Relaxed structures from a DFT study of GaN (P63mc); wurtzite structure, in shear on (0001) along [1-100]

They can include metastable forms, forms that only their symmetry keeps from distorting, and reference structures, such as a clean host or a free molecule. Many lattices were held, and may come from another functional.

The crystal (GaN), relaxed in r2SCAN with its shear strain held at 1.4% and its other strains free:
{"group": "Cm", "cell": {"a": 5.52, "b": 3.188, "c": 5.193, "beta": 90.8}, "sites": [["Ga", "2a", 0.1661, 0.5, 0.4998], ["Ga", "2a", 0.3327, 0, 0.9998], ["N", "2a", 0.1673, 0.5, 0.1232], ["N", "2a", 0.3338, 0, 0.6232]]}

The crystal (GaN), relaxed in r2SCAN with its shear strain held at 3.5% and its other strains free:
{"group": "Cm", "cell": {"a": 5.516, "b": 3.189, "c": 5.197, "beta": 92.0}, "sites": [["Ga", "2a", 0.1653, 0.5, 0.4997], ["Ga", "2a", 0.332, 0, 0.9997], ["N", "2a", 0.1683, 0.5, 0.1233], ["N", "2a", 0.3344, 0, 0.6233]]}

The crystal (GaN), relaxed in r2SCAN with its shear strain held at 7% and its other strains free:
{"group": "Cm", "cell": {"a": 5.502, "b": 3.192, "c": 5.21, "beta": 94.0}, "sites": [["Ga", "2a", 0.1639, 0.5, 0.4993], ["Ga", "2a", 0.3307, 0, 0.9993], ["N", "2a", 0.1706, 0.5, 0.1238], ["N", "2a", 0.3348, 0, 0.6236]]}

The crystal (GaN), relaxed in r2SCAN with its shear strain held at 10.5% and its other strains free:
{"group": "Cm", "cell": {"a": 5.48, "b": 3.196, "c": 5.231, "beta": 95.98}, "sites": [["Ga", "2a", 0.1623, 0.5, 0.4987], ["Ga", "2a", 0.3295, 0, 0.9987], ["N", "2a", 0.1736, 0.5, 0.1245], ["N", "2a", 0.3345, 0, 0.6241]]}

The crystal (GaN), relaxed in r2SCAN with its shear strain held at 14% and its other strains free:
{"group": "Cm", "cell": {"a": 5.452, "b": 3.203, "c": 5.259, "beta": 97.94}, "sites": [["Ga", "2a", 0.1608, 0.5, 0.4978], ["Ga", "2a", 0.3282, 0, 0.998], ["N", "2a", 0.1772, 0.5, 0.1255], ["N", "2a", 0.3339, 0, 0.6247]]}

The crystal (GaN), relaxed in r2SCAN with its shear strain held at 17.5% and its other strains free:
{"group": "Cm", "cell": {"a": 5.419, "b": 3.211, "c": 5.293, "beta": 99.88}, "sites": [["Ga", "2a", 0.1593, 0.5, 0.497], ["Ga", "2a", 0.3267, 0, 0.997], ["N", "2a", 0.1812, 0.5, 0.1269], ["N", "2a", 0.3329, 0, 0.6251]]}

The crystal (GaN), relaxed in r2SCAN with its shear strain held at 21% and its other strains free:
{"group": "Cm", "cell": {"a": 5.384, "b": 3.218, "c": 5.333, "beta": 101.8}, "sites": [["Ga", "2a", 0.1569, 0.5, 0.4959], ["Ga", "2a", 0.3258, 0, 0.9959], ["N", "2a", 0.1863, 0.5, 0.1286], ["N", "2a", 0.331, 0, 0.6256]]}

The crystal (GaN), relaxed in r2SCAN with its shear strain held at 24.5% and its other strains free:
{"group": "Cm", "cell": {"a": 5.343, "b": 3.226, "c": 5.379, "beta": 103.68}, "sites": [["Ga", "2a", 0.1539, 0.5, 0.4944], ["Ga", "2a", 0.3255, 0, 0.9947], ["N", "2a", 0.1924, 0.5, 0.1307], ["N", "2a", 0.3283, 0, 0.6262]]}

The crystal (GaN), relaxed in r2SCAN with its shear strain held at 28% and its other strains free:
{"group": "Cm", "cell": {"a": 5.309, "b": 3.228, "c": 5.43, "beta": 105.53}, "sites": [["Ga", "2a", 0.1505, 0.5, 0.4927], ["Ga", "2a", 0.3249, 0, 0.993], ["N", "2a", 0.1986, 0.5, 0.1334], ["N", "2a", 0.3259, 0, 0.6269]]}

The crystal (GaN), relaxed in r2SCAN with its shear strain held at 31.5% and its other strains free:
{"group": "Cm", "cell": {"a": 5.278, "b": 3.227, "c": 5.482, "beta": 107.36}, "sites": [["Ga", "2a", 0.1452, 0.5, 0.491], ["Ga", "2a", 0.3255, 0, 0.9912], ["N", "2a", 0.2066, 0.5, 0.1363], ["N", "2a", 0.3227, 0, 0.6274]]}

The crystal (GaN), relaxed in r2SCAN with its shear strain held at 35% and its other strains free:
{"group": "Cm", "cell": {"a": 5.257, "b": 3.217, "c": 5.544, "beta": 109.13}, "sites": [["Ga", "2a", 0.1705, 0.5, 0.0103], ["Ga", "2a", 0.3646, 0, 0.5104], ["N", "2a", 0.1822, 0.5, 0.3725], ["N", "2a", 0.2827, 0, 0.8608]]}

The crystal (GaN), relaxed in r2SCAN with its shear strain held at 36.75% and its other strains free:
{"group": "Cm", "cell": {"a": 5.263, "b": 3.202, "c": 5.581, "beta": 109.99}, "sites": [["Ga", "2a", 0.1617, 0.5, 0.0106], ["Ga", "2a", 0.3779, 0, 0.5101], ["N", "2a", 0.1888, 0.5, 0.3737], ["N", "2a", 0.2716, 0, 0.8595]]}

The crystal (GaN), relaxed in r2SCAN with its shear strain held at 35.88% and its other strains free:
{"group": "Cm", "cell": {"a": 5.254, "b": 3.212, "c": 5.562, "beta": 109.57}, "sites": [["Ga", "2a", 0.168, 0.5, 0.0106], ["Ga", "2a", 0.3689, 0, 0.5106], ["N", "2a", 0.1843, 0.5, 0.3728], ["N", "2a", 0.2788, 0, 0.86]]}

The crystal (GaN), relaxed in r2SCAN with its shear strain held at 33.3% and its other strains free:
{"group": "Cm", "cell": {"a": 5.265, "b": 3.224, "c": 5.514, "beta": 108.27}, "sites": [["Ga", "2a", 0.141, 0.5, 0.4904], ["Ga", "2a", 0.327, 0, 0.9905], ["N", "2a", 0.2113, 0.5, 0.1377], ["N", "2a", 0.3206, 0, 0.6274]]}

The crystal (GaN), relaxed in PBEsol with its shear strain held at 1.4% and its other strains free:
{"group": "Cm", "cell": {"a": 5.517, "b": 3.186, "c": 5.191, "beta": 90.8}, "sites": [["Ga", "2a", 0.1661, 0.5, 0.4998], ["Ga", "2a", 0.3328, 0, 0.9998], ["N", "2a", 0.1673, 0.5, 0.1232], ["N", "2a", 0.3338, 0, 0.6232]]}

The crystal (GaN), relaxed in PBEsol with its shear strain held at 3.5% and its other strains free:
{"group": "Cm", "cell": {"a": 5.513, "b": 3.186, "c": 5.195, "beta": 92.0}, "sites": [["Ga", "2a", 0.1653, 0.5, 0.4997], ["Ga", "2a", 0.332, 0, 0.9997], ["N", "2a", 0.1683, 0.5, 0.1233], ["N", "2a", 0.3344, 0, 0.6233]]}

The crystal (GaN), relaxed in PBEsol with its shear strain held at 7% and its other strains free:
{"group": "Cm", "cell": {"a": 5.499, "b": 3.19, "c": 5.207, "beta": 94.0}, "sites": [["Ga", "2a", 0.1639, 0.5, 0.4993], ["Ga", "2a", 0.3306, 0, 0.9993], ["N", "2a", 0.1706, 0.5, 0.1238], ["N", "2a", 0.3349, 0, 0.6237]]}

The crystal (GaN), relaxed in PBEsol with its shear strain held at 10.5% and its other strains free:
{"group": "Cm", "cell": {"a": 5.477, "b": 3.195, "c": 5.228, "beta": 95.98}, "sites": [["Ga", "2a", 0.1624, 0.5, 0.4987], ["Ga", "2a", 0.3292, 0, 0.9987], ["N", "2a", 0.1736, 0.5, 0.1245], ["N", "2a", 0.3348, 0, 0.6241]]}

The crystal (GaN), relaxed in PBEsol with its shear strain held at 14% and its other strains free:
{"group": "Cm", "cell": {"a": 5.449, "b": 3.202, "c": 5.256, "beta": 97.95}, "sites": [["Ga", "2a", 0.1607, 0.5, 0.4978], ["Ga", "2a", 0.3279, 0, 0.998], ["N", "2a", 0.1773, 0.5, 0.1256], ["N", "2a", 0.3341, 0, 0.6247]]}

The crystal (GaN), relaxed in PBEsol with its shear strain held at 17.5% and its other strains free:
{"group": "Cm", "cell": {"a": 5.415, "b": 3.21, "c": 5.29, "beta": 99.89}, "sites": [["Ga", "2a", 0.1588, 0.5, 0.4968], ["Ga", "2a", 0.3267, 0, 0.9969], ["N", "2a", 0.1817, 0.5, 0.1271], ["N", "2a", 0.3329, 0, 0.6252]]}

The crystal (GaN), relaxed in PBEsol with its shear strain held at 21% and its other strains free:
{"group": "Cm", "cell": {"a": 5.377, "b": 3.217, "c": 5.329, "beta": 101.8}, "sites": [["Ga", "2a", 0.1564, 0.5, 0.4955], ["Ga", "2a", 0.3256, 0, 0.9957], ["N", "2a", 0.1868, 0.5, 0.129], ["N", "2a", 0.3312, 0, 0.6258]]}

The crystal (GaN), relaxed in PBEsol with its shear strain held at 24.5% and its other strains free:
{"group": "Cm", "cell": {"a": 5.337, "b": 3.225, "c": 5.373, "beta": 103.69}, "sites": [["Ga", "2a", 0.1537, 0.5, 0.4941], ["Ga", "2a", 0.3246, 0, 0.9944], ["N", "2a", 0.1928, 0.5, 0.1312], ["N", "2a", 0.3289, 0, 0.6263]]}

The crystal (GaN), relaxed in PBEsol with its shear strain held at 28% and its other strains free:
{"group": "Cm", "cell": {"a": 5.302, "b": 3.228, "c": 5.422, "beta": 105.55}, "sites": [["Ga", "2a", 0.1499, 0.5, 0.4924], ["Ga", "2a", 0.3244, 0, 0.9929], ["N", "2a", 0.1995, 0.5, 0.1338], ["N", "2a", 0.3262, 0, 0.6269]]}

The crystal (GaN), relaxed in PBEsol with its shear strain held at 35% and its other strains free:
{"group": "Cm", "cell": {"a": 5.253, "b": 3.216, "c": 5.535, "beta": 109.16}, "sites": [["Ga", "2a", 0.1708, 0.5, 0.0105], ["Ga", "2a", 0.3658, 0, 0.511], ["N", "2a", 0.1818, 0.5, 0.3725], ["N", "2a", 0.2816, 0, 0.86]]}

The crystal (GaN), relaxed in PBEsol with its shear strain held at 31.5% and its other strains free:
{"group": "Cm", "cell": {"a": 5.273, "b": 3.226, "c": 5.475, "beta": 107.37}, "sites": [["Ga", "2a", 0.1438, 0.5, 0.4907], ["Ga", "2a", 0.3255, 0, 0.9912], ["N", "2a", 0.2078, 0.5, 0.1368], ["N", "2a", 0.3229, 0, 0.6273]]}

The crystal (GaN), relaxed in PBEsol with its shear strain held at 33.11% and its other strains free:
{"group": "Cm", "cell": {"a": 5.261, "b": 3.223, "c": 5.502, "beta": 108.2}, "sites": [["Ga", "2a", 0.1402, 0.5, 0.4899], ["Ga", "2a", 0.3266, 0, 0.9904], ["N", "2a", 0.2122, 0.5, 0.1382], ["N", "2a", 0.321, 0, 0.6275]]}

The crystal (GaN), relaxed in RPBE with its shear strain held at 1.4% and its other strains free:
{"group": "Cm", "cell": {"a": 5.62, "b": 3.245, "c": 5.286, "beta": 90.8}, "sites": [["Ga", "2a", 0.1662, 0.5, 0.4999], ["Ga", "2a", 0.3328, 0, 0.9999], ["N", "2a", 0.1672, 0.5, 0.1231], ["N", "2a", 0.3338, 0, 0.6231]]}

The crystal (GaN), relaxed in RPBE with its shear strain held at 3.5% and its other strains free:
{"group": "Cm", "cell": {"a": 5.617, "b": 3.246, "c": 5.29, "beta": 92.0}, "sites": [["Ga", "2a", 0.1655, 0.5, 0.4998], ["Ga", "2a", 0.3321, 0, 0.9998], ["N", "2a", 0.1682, 0.5, 0.1232], ["N", "2a", 0.3342, 0, 0.6232]]}

The crystal (GaN), relaxed in RPBE with its shear strain held at 7% and its other strains free:
{"group": "Cm", "cell": {"a": 5.604, "b": 3.25, "c": 5.305, "beta": 94.0}, "sites": [["Ga", "2a", 0.1643, 0.5, 0.4995], ["Ga", "2a", 0.3309, 0, 0.9995], ["N", "2a", 0.1702, 0.5, 0.1236], ["N", "2a", 0.3346, 0, 0.6235]]}

The crystal (GaN), relaxed in RPBE with its shear strain held at 10.5% and its other strains free:
{"group": "Cm", "cell": {"a": 5.583, "b": 3.254, "c": 5.327, "beta": 95.98}, "sites": [["Ga", "2a", 0.163, 0.5, 0.4989], ["Ga", "2a", 0.3296, 0, 0.9989], ["N", "2a", 0.1729, 0.5, 0.1243], ["N", "2a", 0.3344, 0, 0.6239]]}

The crystal (GaN), relaxed in RPBE with its shear strain held at 14% and its other strains free:
{"group": "Cm", "cell": {"a": 5.555, "b": 3.261, "c": 5.357, "beta": 97.94}, "sites": [["Ga", "2a", 0.1616, 0.5, 0.4981], ["Ga", "2a", 0.3284, 0, 0.9982], ["N", "2a", 0.1763, 0.5, 0.1252], ["N", "2a", 0.3336, 0, 0.6245]]}

The crystal (GaN), relaxed in RPBE with its shear strain held at 17.5% and its other strains free:
{"group": "Cm", "cell": {"a": 5.521, "b": 3.269, "c": 5.395, "beta": 99.87}, "sites": [["Ga", "2a", 0.1602, 0.5, 0.4972], ["Ga", "2a", 0.327, 0, 0.9972], ["N", "2a", 0.1803, 0.5, 0.1266], ["N", "2a", 0.3325, 0, 0.625]]}

The crystal (GaN), relaxed in RPBE with its shear strain held at 21% and its other strains free:
{"group": "Cm", "cell": {"a": 5.488, "b": 3.275, "c": 5.437, "beta": 101.78}, "sites": [["Ga", "2a", 0.174, 0.5, 0.0039], ["Ga", "2a", 0.3417, 0, 0.5038], ["N", "2a", 0.1692, 0.5, 0.3745], ["N", "2a", 0.3151, 0, 0.8718]]}

The crystal (GaN), relaxed in RPBE with its shear strain held at 24.5% and its other strains free:
{"group": "Cm", "cell": {"a": 5.45, "b": 3.282, "c": 5.486, "beta": 103.65}, "sites": [["Ga", "2a", 0.1561, 0.5, 0.495], ["Ga", "2a", 0.3251, 0, 0.9949], ["N", "2a", 0.1903, 0.5, 0.1301], ["N", "2a", 0.3285, 0, 0.626]]}

The crystal (GaN), relaxed in RPBE with its shear strain held at 28% and its other strains free:
{"group": "Cm", "cell": {"a": 5.418, "b": 3.286, "c": 5.538, "beta": 105.5}, "sites": [["Ga", "2a", 0.1531, 0.5, 0.4935], ["Ga", "2a", 0.3245, 0, 0.9938], ["N", "2a", 0.1963, 0.5, 0.1321], ["N", "2a", 0.3261, 0, 0.6266]]}

The crystal (GaN), relaxed in RPBE with its shear strain held at 31.5% and its other strains free:
{"group": "Cm", "cell": {"a": 5.391, "b": 3.285, "c": 5.598, "beta": 107.3}, "sites": [["Ga", "2a", 0.1486, 0.5, 0.4922], ["Ga", "2a", 0.3251, 0, 0.9922], ["N", "2a", 0.2034, 0.5, 0.1344], ["N", "2a", 0.3229, 0, 0.6272]]}

The crystal (GaN), relaxed in RPBE with its shear strain held at 35% and its other strains free:
{"group": "Cm", "cell": {"a": 5.37, "b": 3.277, "c": 5.665, "beta": 109.06}, "sites": [["Ga", "2a", 0.1702, 0.5, 0.0091], ["Ga", "2a", 0.3619, 0, 0.5083], ["N", "2a", 0.1824, 0.5, 0.3732], ["N", "2a", 0.2855, 0, 0.8634]]}

The crystal (GaN), relaxed in RPBE with its shear strain held at 33.04% and its other strains free:
{"group": "Cm", "cell": {"a": 5.378, "b": 3.283, "c": 5.626, "beta": 108.08}, "sites": [["Ga", "2a", 0.1445, 0.5, 0.4919], ["Ga", "2a", 0.3268, 0, 0.9917], ["N", "2a", 0.208, 0.5, 0.1354], ["N", "2a", 0.3207, 0, 0.627]]}
